Relaxed structures from a DFT study of interstitial O near the interface of amorphous Al2O3 on amorphous InGaZnO4

They can include metastable forms and reference structures, such as a clean host or a free molecule. Learned potentials proposed many of the starting structures, and made any amorphous part.

A periodic cell (Al52Ga20In20O159Zn20, charge -2), relaxed in r2SCAN:
271
Lattice="11 0 0 0 11 0 0 0 25.6374" pbc="T T T"
O 7.585 9.493 0.247
O 0.294 9.924 0.244
Ga 8.288 3.763 0.295
In 2.572 3.943 0.482
Zn 6.871 0.255 0.601
Zn 3.627 0.524 0.692
O 5.721 7.183 0.661
Ga 5.69 5.294 1.095
O 8.961 5.343 1.066
In 3.582 7.513 1.086
O 1.39 7.713 1.126
In 9.424 9.097 1.097
O 5.873 3.24 1.174
In 10.952 6.138 1.164
O 3.833 5.391 1.304
O 3.373 9.747 1.54
O 3.09 2.212 1.608
O 9.062 2.665 1.573
Zn 10.965 2.873 1.64
O 0.426 0.964 1.728
Zn 1.506 9.646 1.831
O 5.61 0.329 2.122
O 0.903 4.449 2.185
O 9.696 7.509 2.543
Ga 5.816 2.086 2.56
O 8.874 10.502 2.613
O 6.394 5.548 2.885
Zn 8.45 5.792 2.931
Ga 10.451 0.291 3.125
O 4.355 7.701 3.098
Ga 2.882 2.003 3.403
In 4.413 9.891 3.397
Zn 8.831 2.829 3.488
O 0.484 9.703 3.506
O 1.143 6.684 3.699
O 7.165 1.94 3.801
O 4.623 2.658 3.885
O 2.972 0.303 4.03
Zn 5.013 4.678 4.04
Ga 1.334 4.818 3.973
Ga 10.825 7.941 3.958
O 9.258 4.529 4.224
Zn 2.951 7.099 4.328
In 6.101 7.355 4.283
O 6.221 9.433 4.306
O 10.059 1.504 4.406
O 1.664 2.934 4.362
In 7.658 10.938 4.42
O 3.203 5.147 4.574
O 7.968 6.92 5.033
Zn 1.734 10.161 4.998
O 3.106 8.823 5.165
Ga 5.676 2.33 5.536
O 6.178 4.129 5.552
Zn 0.055 2.69 5.659
O 0.76 4.769 5.835
O 10.736 8.047 5.752
O 8.932 10.143 5.863
O 6.599 0.856 6.049
In 8.239 4.98 5.951
O 5.131 6.763 6.096
In 2.714 3.926 6.324
O 4.061 2.213 6.543
Zn 0.299 6.41 6.688
In 8.733 8.199 6.679
O 1.004 10.644 6.733
In 4.031 8.256 6.977
O 9.683 2.403 7.147
Zn 2.695 0.817 7.166
O 1.423 2.427 7.16
In 9.927 0.275 7.307
Zn 5.624 5.319 7.406
O 9.427 6.224 7.351
O 4.189 10.345 7.407
O 1.887 7.478 7.512
Ga 0.936 9.062 7.715
O 7.435 4.43 7.806
O 6.953 8.745 7.791
In 6.331 10.806 7.821
O 3.934 4.439 7.941
O 10.195 8.872 8.327
Ga 4.301 2.662 8.507
O 8.268 0.282 8.604
O 5.983 1.886 8.593
In 8.019 2.537 8.555
In 0.228 2.942 8.82
Zn 8.576 5.529 9.017
O 3.21 1.136 9.143
O 4.226 8.265 9.104
O 10.76 0.903 9.347
O 5.896 6.034 9.3
O 1.932 9.617 9.269
Ga 3.814 10.159 9.314
Zn 2.257 7.455 9.507
O 9.485 3.856 9.609
In 6.327 8.089 9.684
O 1.685 3.797 9.986
Ga 10.089 7.911 9.975
O 5.568 10.459 9.979
Zn 1.422 0.289 10.101
O 0.475 6.739 10.175
O 8.36 7.124 10.177
O 4.51 3.352 10.339
Ga 4.682 5.219 10.41
In 9.101 0.095 10.647
Zn 5.935 1.491 10.581
O 7.839 1.893 10.641
O 3.169 6.344 10.775
O 10.282 9.327 11.111
Ga 2.85 2.853 11.156
O 1.95 1.324 11.596
In 1.234 5.271 11.566
In 9.144 3.121 11.658
O 3.358 9.362 11.768
Ga 4.176 7.519 11.946
O 5.866 8.434 11.921
O 5.385 5.915 12.033
Zn 7.451 6.357 11.966
O 4.99 1.295 12.245
Zn 5.082 10.348 12.18
O 10.943 3.72 12.28
O 8.133 10.222 12.29
O 10.025 1.149 12.436
O 8.049 4.653 12.444
O 2.873 4.124 12.469
Ga 9.643 8.957 12.852
Ga 0.791 1.285 13.026
O 8.272 7.659 13.236
O 0.524 8.27 13.34
Ga 2.22 9.147 13.256
Zn 4.233 4.968 13.471
O 3.249 7.372 13.494
O 7.577 2.266 13.648
O 0.717 5.582 13.63
Ga 5.702 2.163 13.66
Ga 6.704 8.524 13.696
O 1.446 10.779 13.855
In 8.527 0.495 13.972
O 5.781 3.938 14.073
Al 0.041 4.016 14.096
Al 7.697 4.097 14.084
O 6.135 10.243 14.066
O 0.923 2.499 14.337
O 9.602 9.844 14.499
Al 0.66 7.006 14.566
O 9.391 3.865 14.826
O 7.43 5.596 15.077
O 3.064 9.293 15.06
O 5.749 7.673 15.199
Al 3.608 7.573 15.314
O 5.189 1.52 15.354
O 4.093 5.762 15.362
O 10.227 7.203 15.56
Al 1.874 10.495 15.581
O 1.945 6.841 15.732
Al 5.999 10.982 15.666
O 3.026 3.457 15.817
Al 5.798 5.751 15.837
O 0.64 4.314 16.04
Al 8.666 6.492 16.012
Al 9.883 8.947 15.965
O 7.692 0.325 16.061
Al 1.351 2.533 16.1
Al 2.386 5.103 16.074
O 2.236 1.018 16.31
O 8.233 8.262 16.35
Al 4.546 2.844 16.418
O 0.474 9.666 16.382
Al 9.79 3.55 16.641
O 10.644 1.958 16.663
O 5.714 4.158 16.807
O 5.481 9.773 16.806
Al 6.541 8.276 16.892
O 8.06 2.829 17.195
O 8.917 5.172 17.2
O 3.919 7.698 17.285
O 6.613 6.46 17.372
Al 7.919 1.139 17.625
Al 7.28 4.343 17.608
O 2.485 5.254 17.849
O 2.732 10.212 17.761
O 4.303 1.972 17.915
Al 4.164 9.323 17.868
Al 2.634 1.097 18.147
O 1.605 2.647 18.111
Al 0.986 9.627 18.094
Al 2.711 6.908 18.334
Al 10.877 1.836 18.536
O 10.317 3.583 18.536
O 6.506 0.568 18.588
O 1.379 7.995 18.597
O 10.21 9.134 18.617
O 9.293 0.829 18.696
Al 1.137 4.337 18.662
O 6.762 8.565 18.688
O 0.856 0.253 18.84
O 0.125 5.807 18.925
Al 7.2 6.841 19.117
Al 9.46 5.092 19.203
O 7.459 4.776 19.319
O 8.934 6.876 19.34
Al 10.69 7.492 19.299
Al 5.146 1.555 19.436
O 4.566 9.374 19.646
Al 9.482 10.365 19.647
Al 6.4 10.031 19.743
O 3.361 0.94 19.887
O 3.465 6.778 19.942
O 5.961 6.441 20.341
O 0.434 1.964 20.448
O 5.998 2.846 20.432
O 1.873 4.296 20.365
O 7.994 10.201 20.5
Al 0.953 0.259 20.715
Al 4.852 7.806 20.747
O 5.601 0.397 20.847
Al 6.169 4.67 20.76
O 9.763 4.763 20.95
O 2.057 9.808 20.858
Al 3.749 10.518 20.918
O 0.096 7.526 21.034
Al 2.952 5.521 21.058
O 10.421 10.44 21.103
Al 1.298 3.032 21.471
O 6.198 8.806 21.493
O 4.385 4.619 21.621
Al 6.608 1.704 21.789
Al 0.057 5.819 21.812
Al 1.663 8.215 21.777
O 3.61 8.266 22.014
Al 7.603 9.64 22.12
O 8.277 2.368 22.237
O 1.827 6.32 22.163
O 7.196 4.89 22.29
Al 8.878 4.22 22.383
O 1.008 0.507 22.548
O 2.7 2.489 22.499
O 0.437 4.003 22.64
O 3.876 10.959 22.723
Al 4.151 3.41 22.895
Al 10.613 10.277 22.877
O 7.001 0.13 22.992
O 9.061 9.101 22.995
O 5.63 2.462 23.092
O 9.799 5.967 23.11
Al 2.487 0.883 23.308
O 0.771 8.894 23.287
O 5.032 6.46 23.606
Al 4.147 7.925 23.636
Al 6.585 5.78 23.704
Al 5.357 10.832 23.691
Al 9.283 7.49 23.771
Al 8.706 1.735 23.856
O 10.002 0.549 24.193
O 9.314 3.555 24.198
O 7.585 7.183 24.201
Al 0.099 3.947 24.33
O 5.362 9.143 24.266
O 4.069 3.516 24.666
O 2.827 8.042 24.762
O 2.185 0.548 24.974
Al 5.72 2.682 24.989
Al 1.048 8.406 25.017
O 5.184 0.854 25.131
O 6.69 4.613 25.078
O 7.495 1.964 25.152
O 0.998 5.156 25.217
O 10.262 7.689 25.242
Al 6.566 8.236 25.213
O 0.593 2.586 25.337
Al 0.474 0.751 25.502

A periodic cell (Al52Ga20In20O159Zn20, charge -2), relaxed in r2SCAN:
271
Lattice="11 0 0 0 11 0 0 0 25.6374" pbc="T T T"
O 7.568 9.474 0.234
O 0.269 9.893 0.199
Ga 8.273 3.726 0.27
In 2.549 3.935 0.485
Zn 6.843 0.236 0.572
O 5.707 7.164 0.64
Zn 3.591 0.523 0.68
O 8.958 5.31 1.021
Ga 5.676 5.278 1.083
In 10.944 6.109 1.138
In 3.574 7.505 1.065
O 1.377 7.69 1.095
In 9.41 9.078 1.085
O 5.832 3.214 1.159
O 3.819 5.383 1.293
O 3.364 9.736 1.523
O 3.058 2.2 1.608
O 9.039 2.645 1.569
Zn 10.949 2.851 1.618
O 0.389 0.934 1.695
Zn 1.492 9.637 1.78
O 5.613 0.313 2.111
O 0.901 4.426 2.174
O 9.701 7.478 2.513
Ga 5.826 2.068 2.55
O 8.879 10.468 2.627
O 6.411 5.54 2.855
Zn 8.454 5.761 2.886
Ga 10.454 0.274 3.125
O 4.391 7.697 3.07
Ga 2.902 2.004 3.412
In 4.417 9.886 3.38
Zn 8.853 2.813 3.497
O 0.497 9.685 3.467
O 1.178 6.68 3.663
O 7.177 1.923 3.793
O 4.648 2.65 3.881
Ga 10.838 7.918 3.918
O 2.988 0.303 4.031
Zn 5.052 4.668 4.03
Ga 1.365 4.819 3.964
O 9.289 4.532 4.192
Zn 2.981 7.098 4.297
In 6.126 7.359 4.271
O 6.214 9.444 4.333
O 10.103 1.503 4.409
O 1.693 2.948 4.37
In 7.665 10.928 4.425
O 3.249 5.156 4.562
O 7.998 6.949 5.011
Zn 1.743 10.121 4.963
O 3.154 8.821 5.127
Ga 5.747 2.344 5.527
O 6.248 4.138 5.51
Zn 0.119 2.716 5.678
O 10.767 8.07 5.704
O 0.825 4.818 5.836
In 8.275 5.012 5.916
O 8.95 10.16 5.873
O 6.706 0.905 6.093
O 5.198 6.786 6.118
In 2.778 3.969 6.34
O 4.148 2.257 6.554
Zn 0.382 6.479 6.674
In 8.801 8.215 6.67
O 1.105 10.665 6.694
In 4.085 8.301 6.941
Zn 2.781 0.858 7.114
O 9.759 2.446 7.15
O 1.506 2.477 7.179
In 9.988 0.303 7.258
O 9.486 6.26 7.302
O 4.321 10.381 7.37
Zn 5.672 5.386 7.46
O 1.947 7.564 7.517
O 7.465 4.488 7.784
Ga 1.03 9.163 7.788
O 7.096 8.766 7.876
In 6.493 10.826 7.859
O 4.005 4.472 7.958
O 10.282 8.937 8.348
Ga 4.394 2.709 8.531
In 8.088 2.608 8.552
O 8.399 0.411 8.658
O 6.073 1.931 8.657
In 0.289 2.898 8.872
Zn 8.603 5.634 8.948
O 0.015 0.775 9.127
O 3.332 1.167 9.1
O 4.328 8.298 9.066
O 2.073 9.692 9.301
Ga 3.96 10.201 9.257
O 5.991 6.048 9.39
O 9.562 3.995 9.515
Zn 2.397 7.599 9.522
In 6.393 8.104 9.755
O 1.712 3.842 10.018
Ga 10.13 8.099 10.041
O 5.694 10.449 9.985
Zn 1.659 0.446 10.078
O 8.491 7.144 10.205
O 0.597 7.037 10.271
O 4.541 3.388 10.394
Ga 4.794 5.243 10.519
Zn 6.099 1.503 10.606
In 9.491 0.461 10.702
O 7.99 2 10.74
O 3.234 6.395 10.762
Ga 2.88 2.898 11.189
O 9.888 9.454 11.248
O 10.771 2.092 11.376
In 1.379 5.429 11.447
In 9.281 3.501 11.56
O 2.248 1.257 11.694
O 3.451 9.332 11.803
O 5.96 8.414 11.991
Zn 8.16 6.53 12.078
Ga 4.233 7.484 12.068
O 5.266 5.889 12.199
Zn 5.117 10.325 12.233
O 5.262 1.239 12.284
O 7.901 4.725 12.431
O 10.668 4.823 12.448
O 2.753 4.153 12.507
Ga 0.731 1.278 12.869
O 9.976 0.302 12.958
Ga 9.953 9.336 13.216
O 8.446 7.979 13.279
Ga 2.321 9.191 13.289
Zn 4.23 4.806 13.503
O 0.571 8.292 13.495
O 3.181 7.439 13.567
Ga 5.983 2.025 13.736
Ga 6.748 8.463 13.801
O 1.484 10.812 13.832
O 7.84 2.279 13.914
O 5.813 3.815 14.055
Al 7.672 4.135 14.096
Al 0.016 4.252 14.101
O 6.278 10.218 14.05
O 0.669 2.592 14.199
O 1.234 5.479 14.392
Al 0.774 7.121 14.84
In 9.209 0.939 14.882
O 9.407 4.16 14.895
O 9.43 9.843 14.94
O 7.353 5.63 15.078
O 3.186 9.387 15.078
O 5.701 7.654 15.225
O 4.038 5.758 15.32
O 5.215 1.447 15.365
Al 3.684 7.639 15.358
Al 1.894 10.484 15.554
O 2.92 3.418 15.735
O 10.263 7.18 15.731
Al 6.092 10.934 15.656
Al 2.323 5.135 15.923
Al 5.721 5.716 15.858
Al 1.24 2.517 16.018
Al 8.684 6.409 16
O 2.045 7.08 16.062
O 7.685 0.352 16.266
O 2.127 1.023 16.275
O 10.396 1.885 16.396
Al 4.462 2.789 16.354
O 0.533 4.186 16.437
O 8.148 8.084 16.448
Al 9.824 8.88 16.354
O 0.555 9.601 16.361
Al 9.713 3.584 16.708
O 5.623 4.104 16.761
O 5.532 9.768 16.813
Al 6.453 8.179 16.96
O 7.956 2.847 17.247
O 8.818 5.155 17.263
O 4.052 7.742 17.312
O 6.472 6.347 17.449
Al 7.147 4.37 17.639
O 2.501 5.213 17.748
Al 7.798 1.194 17.794
O 2.744 10.244 17.761
O 4.211 1.97 17.898
Al 4.199 9.377 17.872
Al 2.582 1.094 18.122
O 1.434 2.51 18.102
Al 2.665 6.913 18.133
Al 1.04 9.604 18.057
Al 1.06 4.317 18.4
O 10.07 9.07 18.376
O 10.177 3.467 18.553
O 1.325 7.982 18.608
O 6.399 0.558 18.673
O 9.243 0.818 18.746
Al 10.815 1.797 18.736
O 6.691 8.508 18.74
O 0.031 5.748 18.802
O 0.744 0.153 18.866
Al 9.383 5.042 19.203
Al 7.143 6.79 19.165
Al 10.642 7.418 19.237
O 7.384 4.752 19.361
O 8.881 6.844 19.377
Al 5.04 1.55 19.456
Al 9.448 10.282 19.591
O 4.518 9.392 19.651
O 3.412 6.77 19.819
Al 6.338 9.989 19.804
O 3.278 0.931 19.888
O 1.802 4.248 20.222
O 5.924 2.825 20.427
O 5.902 6.417 20.392
O 0.378 1.878 20.507
O 7.968 10.171 20.485
Al 0.92 0.164 20.732
Al 4.773 7.777 20.69
Al 6.089 4.645 20.781
O 2.046 9.754 20.841
O 5.513 0.389 20.893
O 9.726 4.711 20.933
Al 2.887 5.483 20.898
Al 3.712 10.512 20.928
O 0.048 7.475 20.966
O 10.401 10.3 21.051
Al 1.282 3.038 21.4
O 6.143 8.815 21.461
O 4.297 4.588 21.57
Al 1.633 8.144 21.724
Al 6.542 1.69 21.787
Al 0.019 5.775 21.777
O 3.572 8.193 21.987
O 1.793 6.263 22.06
Al 7.564 9.614 22.113
O 8.221 2.334 22.206
O 7.148 4.852 22.29
Al 8.824 4.181 22.364
O 2.648 2.446 22.46
O 0.962 0.399 22.551
O 0.437 3.988 22.6
O 3.814 10.912 22.736
Al 4.08 3.403 22.877
Al 10.566 10.191 22.856
O 6.967 0.107 22.99
O 9.017 9.059 22.981
O 5.574 2.463 23.081
O 9.772 5.932 23.084
O 0.72 8.796 23.246
Al 2.43 0.853 23.297
O 4.994 6.403 23.612
Al 4.123 7.875 23.608
Al 6.554 5.748 23.704
Al 5.313 10.797 23.678
Al 8.659 1.691 23.823
Al 9.258 7.448 23.759
O 9.95 0.501 24.158
O 9.286 3.52 24.151
O 7.558 7.153 24.183
O 5.344 9.103 24.234
Al 0.074 3.92 24.288
O 4.014 3.492 24.651
O 2.808 8.021 24.736
O 2.146 0.543 24.967
Al 5.677 2.666 24.975
Al 1.025 8.363 24.986
O 5.151 0.829 25.114
O 7.464 1.946 25.132
O 6.667 4.583 25.073
O 0.976 5.124 25.188
O 10.234 7.656 25.228
Al 6.55 8.215 25.196
O 0.534 2.557 25.306
Al 0.426 0.726 25.472

A periodic cell (Al52Ga20In20O159Zn20, charge -2), relaxed in r2SCAN:
271
Lattice="11 0 0 0 11 0 0 0 25.6374" pbc="T T T"
O 7.59 9.482 0.218
O 0.31 9.925 0.238
Ga 8.297 3.773 0.326
In 2.563 3.954 0.47
Zn 6.957 0.254 0.695
Zn 3.585 0.55 0.709
O 5.717 7.175 0.675
Ga 5.685 5.286 1.102
O 8.935 5.364 1.106
In 3.569 7.503 1.107
O 1.384 7.722 1.137
In 9.428 9.105 1.07
O 5.864 3.23 1.184
In 10.926 6.16 1.178
O 3.831 5.382 1.283
O 3.062 2.229 1.617
O 9.096 2.691 1.603
O 3.366 9.785 1.555
O 0.398 0.981 1.738
Zn 0.001 2.902 1.66
Zn 1.492 9.649 1.866
O 0.912 4.51 2.175
O 5.784 0.316 2.296
O 8.807 10.614 2.448
Ga 5.828 2.126 2.603
O 9.662 7.556 2.554
O 6.368 5.524 2.889
Zn 8.435 5.836 2.996
Ga 10.381 0.296 3.105
O 4.233 7.667 3.115
Ga 2.829 2.05 3.42
Zn 8.855 2.864 3.516
O 0.429 9.743 3.515
In 4.285 9.869 3.467
O 1.083 6.763 3.742
O 7.194 2.032 3.84
O 4.581 2.678 3.874
O 2.867 0.339 4.002
Ga 1.341 4.907 3.962
Ga 10.749 8.011 4.001
Zn 4.978 4.667 4.051
O 6.099 9.308 4.232
In 7.368 10.905 4.155
O 1.595 3.023 4.324
O 9.328 4.548 4.253
In 5.998 7.277 4.298
Zn 2.881 7.157 4.419
O 10.095 1.464 4.483
O 3.189 5.201 4.583
O 7.898 6.868 5.011
Zn 1.661 10.276 5.087
O 3.03 8.914 5.192
O 8.767 10.062 5.465
Ga 5.583 2.362 5.565
Zn 0.044 2.965 5.626
O 6.166 4.138 5.551
O 6.194 0.678 5.818
O 10.627 8.139 5.795
O 0.788 4.916 5.858
In 8.25 4.952 5.978
O 5.016 6.881 6.147
In 2.679 4.059 6.394
In 9.709 0.553 6.53
O 3.971 2.362 6.55
In 8.61 8.263 6.633
Zn 0.252 6.534 6.739
O 0.741 10.741 6.722
O 9.577 2.659 6.943
O 1.338 2.499 7.138
In 3.92 8.396 7.053
O 9.384 6.294 7.346
Zn 2.596 0.961 7.416
Zn 5.644 5.526 7.452
O 1.752 7.664 7.591
O 3.89 10.458 7.591
O 6.858 8.862 7.728
O 7.384 4.539 7.831
Ga 0.74 9.243 7.83
In 6.077 10.902 7.77
O 3.945 4.653 7.946
O 8.222 0.464 8.038
O 5.996 2.005 8.39
Ga 4.37 2.891 8.442
In 8.009 2.609 8.478
O 10.036 8.94 8.524
In 0.195 2.892 8.844
Zn 8.636 5.527 9.027
O 3.176 1.669 9.231
O 4.217 8.282 9.16
O 1.773 9.772 9.329
O 5.994 6.187 9.355
O 10.625 0.993 9.541
Zn 2.264 7.445 9.537
O 9.439 3.793 9.598
In 6.499 8.2 9.718
Ga 3.635 10.02 9.684
O 1.638 3.902 9.891
O 5.309 10.746 9.914
In 8.921 10.88 9.97
Ga 10.097 7.946 10.149
O 4.716 3.453 10.309
O 8.491 7.002 10.278
Ga 4.82 5.289 10.44
O 0.542 6.855 10.355
Zn 5.826 1.698 10.496
O 7.833 1.712 10.524
Zn 0.89 10.944 10.561
Ga 2.819 2.737 10.828
O 3.232 6.301 10.78
O 7.565 9.656 10.789
O 10.308 9.498 11.256
O 1.891 1.256 11.544
In 1.343 5.228 11.538
In 9.145 2.85 11.647
O 3.183 9.226 11.563
Zn 6.039 10.4 11.89
Zn 7.61 6.285 11.977
Ga 4.172 7.51 11.961
O 5.444 5.902 12.113
O 5.775 8.434 12.126
O 10.891 3.752 12.165
O 5.328 1.164 12.291
O 2.91 3.919 12.312
O 8.097 4.51 12.413
O 10.108 1.161 12.805
Ga 9.88 8.957 12.996
Ga 0.95 1.326 13.085
O 8.367 7.773 13.167
Ga 2.332 9.171 13.238
Zn 4.313 4.696 13.334
O 0.605 8.266 13.417
O 3.214 7.406 13.501
Ga 5.963 1.991 13.735
O 0.858 5.512 13.684
Ga 6.721 8.42 13.779
O 7.814 2.205 13.893
Al 0.017 4.005 13.899
O 1.538 10.775 13.904
O 5.863 3.801 14.064
Al 7.756 4.051 14.075
O 6.547 10.21 14.085
O 1.007 2.624 14.351
O 9.561 9.915 14.525
Al 0.766 6.959 14.595
In 9.321 1.019 14.798
O 9.508 3.956 14.853
O 7.47 5.574 15.039
O 3.152 9.265 15.087
O 5.769 7.603 15.239
O 4.132 5.696 15.281
Al 3.669 7.53 15.296
O 5.378 1.412 15.436
O 10.273 7.18 15.515
Al 1.961 10.433 15.634
Al 6.291 10.905 15.669
O 3.095 3.395 15.849
Al 5.822 5.686 15.801
O 2.014 6.798 15.795
Al 9.886 8.921 15.946
Al 8.727 6.439 15.984
Al 1.409 2.537 16.113
Al 2.52 5.066 16.101
O 7.918 0.269 16.286
O 2.229 0.995 16.314
O 8.262 8.185 16.343
O 10.538 1.894 16.424
Al 4.627 2.743 16.418
O 0.734 4.272 16.409
O 0.482 9.647 16.38
Al 9.857 3.59 16.677
O 5.745 4.107 16.784
O 5.598 9.742 16.789
Al 6.573 8.195 16.923
O 8.081 2.822 17.228
O 8.947 5.155 17.207
O 4.003 7.683 17.284
O 6.644 6.374 17.386
Al 7.289 4.348 17.614
O 2.756 10.167 17.715
Al 7.942 1.171 17.796
Al 4.234 9.328 17.824
O 4.304 1.926 17.941
O 2.637 5.228 17.879
O 1.553 2.542 18.115
Al 0.995 9.58 18.098
Al 2.646 1.042 18.158
Al 2.78 6.901 18.324
O 10.301 3.493 18.532
Al 1.152 4.336 18.473
O 1.405 7.948 18.574
O 10.229 9.094 18.631
O 6.517 0.547 18.657
Al 10.917 1.805 18.727
O 6.802 8.507 18.708
O 9.353 0.835 18.801
O 0.884 0.196 18.87
O 0.122 5.758 18.855
Al 7.229 6.787 19.145
Al 9.479 5.042 19.223
O 7.483 4.732 19.338
Al 10.716 7.436 19.288
O 8.96 6.826 19.373
Al 5.135 1.51 19.477
O 4.591 9.351 19.625
Al 9.51 10.311 19.685
Al 6.415 9.973 19.782
O 3.356 0.882 19.908
O 3.486 6.775 19.953
O 1.863 4.275 20.299
O 5.973 6.395 20.351
O 0.461 1.905 20.508
O 6.006 2.8 20.459
O 8.014 10.188 20.528
Al 4.87 7.77 20.747
Al 1 0.19 20.756
Al 6.173 4.627 20.776
O 5.591 0.35 20.886
O 2.09 9.748 20.866
O 9.796 4.704 20.958
Al 2.959 5.476 21.015
O 0.139 7.462 21.015
Al 3.784 10.463 20.957
O 10.459 10.38 21.126
Al 1.333 3.042 21.451
O 6.228 8.775 21.468
O 4.389 4.576 21.608
Al 6.61 1.657 21.825
Al 0.091 5.775 21.823
Al 1.691 8.165 21.784
O 3.649 8.262 22.022
Al 7.608 9.62 22.148
O 1.871 6.28 22.159
O 8.279 2.339 22.257
O 7.202 4.86 22.299
Al 8.88 4.195 22.391
O 2.714 2.465 22.483
O 1.038 0.44 22.573
O 0.485 3.997 22.645
O 3.892 10.94 22.77
Al 4.161 3.385 22.905
Al 10.631 10.239 22.904
O 6.996 0.101 23.02
O 9.072 9.079 23.01
O 5.632 2.421 23.124
O 9.812 5.946 23.101
Al 2.502 0.874 23.323
O 0.778 8.838 23.289
O 5.037 6.425 23.603
Al 4.159 7.895 23.65
Al 6.592 5.754 23.715
Al 9.291 7.464 23.776
Al 5.364 10.817 23.76
Al 8.722 1.733 23.884
O 10.015 0.542 24.201
O 9.324 3.554 24.2
O 7.59 7.158 24.203
Al 0.105 3.956 24.331
O 5.374 9.111 24.266
O 4.068 3.486 24.672
O 2.84 8.027 24.774
O 2.18 0.569 24.986
Al 5.726 2.655 25.023
Al 1.061 8.393 25.03
O 6.698 4.596 25.091
O 5.207 0.824 25.219
O 7.517 1.958 25.185
O 0.982 5.179 25.215
O 10.265 7.68 25.245
Al 6.573 8.213 25.225
O 0.596 2.599 25.345
Al 0.47 0.76 25.518
